Relaxed surfaces of Sr2Pt4As2Si (I-4m2)

Miller indices refer to the conventional cell with roughly a = 4.3 Å, c = 19.9 Å. A slab's termination, or an adsorbate's site, needn't be the most stable one. Unless it was free, the lattice is the bulk crystal's, which may come from another functional.

A (001) slab with H added as an adsorbate (As4HPt8Si2Sr4), relaxed in RPBE with the first 13 atoms held:
19
Lattice="6.1052 0 0 0 6.1052 0 0 0 25.6341" pbc="T T F"
Sr 0.011 3.064 6.82
As 3.048 3.079 7.585
As 0.027 6.1 7.585
Pt 1.571 1.488 9.097
Pt 4.546 1.494 9.053
Pt 4.541 4.623 9.097
Pt 1.556 4.609 9.155
As 0 0 10.598
As 3.053 3.053 10.598
Sr 3.053 0 11.734
Sr 0 3.053 11.734
Pt 0 0 13.11
Pt 3.053 3.053 13.11
Si 1.547 1.525 14.208
Si 4.579 4.597 14.21
Pt 5.522 2.468 14.715
Pt 3.621 0.565 15.032
Sr 1.478 4.53 15.624
H 3.228 0.185 16.571

A (001) slab with H added as an adsorbate (As4HPt8Si2Sr4), relaxed in RPBE with the first 11 atoms held:
19
Lattice="6.1052 0 0 0 6.1052 0 0 0 25.6341" pbc="T T F"
Sr 1.525 4.577 7.598
Pt 3.625 0.572 8.388
Pt 5.527 2.474 8.378
Si 1.524 1.531 8.931
Si 4.583 4.576 8.931
Pt 0 0 10.024
Pt 3.053 3.053 10.024
Sr 3.053 0 11.4
Sr 0 3.053 11.4
As 0 0 12.536
As 3.053 3.053 12.536
Pt 1.5 4.545 13.975
Pt 4.619 4.542 14.039
Pt 1.559 1.481 14.115
Pt 4.552 1.475 14.177
H 3.058 0.589 14.386
As 3.044 3.204 15.587
As 0.03 6.055 15.597
Sr 0.016 3.049 16.41

A (001) slab with H added as an adsorbate (As4HPt8Si2Sr4), relaxed in RPBE with the first 13 atoms held:
19
Lattice="6.1052 0 0 0 6.1052 0 0 0 25.6341" pbc="T T F"
Sr 0.011 3.064 6.82
As 3.048 3.079 7.585
As 0.027 6.1 7.585
Pt 1.571 1.488 9.097
Pt 4.546 1.494 9.053
Pt 4.541 4.623 9.097
Pt 1.556 4.609 9.155
As 0 0 10.598
As 3.053 3.053 10.598
Sr 3.053 0 11.734
Sr 0 3.053 11.734
Pt 0 0 13.11
Pt 3.053 3.053 13.11
Si 1.525 1.529 14.226
Si 4.583 4.575 14.225
Pt 3.617 0.562 14.927
Pt 5.537 2.483 14.934
Sr 1.528 4.574 15.645
H 4.551 1.551 16.132

A (001) slab with CO added as an adsorbate (As4COPt8Si2Sr4), relaxed in RPBE with the first 13 atoms held:
20
Lattice="6.1052 0 0 0 6.1052 0 0 0 25.6341" pbc="T T F"
Sr 0.011 3.064 6.82
As 3.048 3.079 7.585
As 0.027 6.1 7.585
Pt 1.571 1.488 9.097
Pt 4.546 1.494 9.053
Pt 4.541 4.623 9.097
Pt 1.556 4.609 9.155
As 0 0 10.598
As 3.053 3.053 10.598
Sr 3.053 0 11.734
Sr 0 3.053 11.734
Pt 0 0 13.11
Pt 3.053 3.053 13.11
Si 1.523 1.531 14.215
Si 4.583 4.575 14.215
Pt 3.628 0.575 14.993
Pt 5.521 2.468 14.995
Sr 1.523 4.576 15.649
C 4.577 1.524 16.615
O 4.574 1.521 17.801

A (001) slab with CO added as an adsorbate (As4COPt8Si2Sr4), relaxed in RPBE with the first 13 atoms held:
20
Lattice="6.1052 0 0 0 6.1052 0 0 0 25.6341" pbc="T T F"
Sr 0.011 3.064 6.82
As 3.048 3.079 7.585
As 0.027 6.1 7.585
Pt 1.571 1.488 9.097
Pt 4.546 1.494 9.053
Pt 4.541 4.623 9.097
Pt 1.556 4.609 9.155
As 0 0 10.598
As 3.053 3.053 10.598
Sr 3.053 0 11.734
Sr 0 3.053 11.734
Pt 0 0 13.11
Pt 3.053 3.053 13.11
Si 1.492 1.558 14.179
Si 4.606 4.55 14.179
Pt 3.636 0.589 14.668
Pt 5.54 2.5 15.157
Sr 1.624 4.659 15.698
C 5.814 2.771 17.039
O 0.326 3.388 17.856

A (001) slab with CO added as an adsorbate (As4COPt8Si2Sr4), relaxed in RPBE with the first 13 atoms held:
20
Lattice="6.1052 0 0 0 6.1052 0 0 0 25.6341" pbc="T T F"
Sr 0.011 3.064 6.82
As 3.048 3.079 7.585
As 0.027 6.1 7.585
Pt 1.571 1.488 9.097
Pt 4.546 1.494 9.053
Pt 4.541 4.623 9.097
Pt 1.556 4.609 9.155
As 0 0 10.598
As 3.053 3.053 10.598
Sr 3.053 0 11.734
Sr 0 3.053 11.734
Pt 0 0 13.11
Pt 3.053 3.053 13.11
Si 1.484 1.569 14.2
Si 4.621 4.536 14.2
Pt 3.632 0.58 14.672
Pt 5.54 2.488 15.255
Sr 1.599 4.651 15.609
C 5.349 2.297 17.137
O 5.381 2.329 18.307
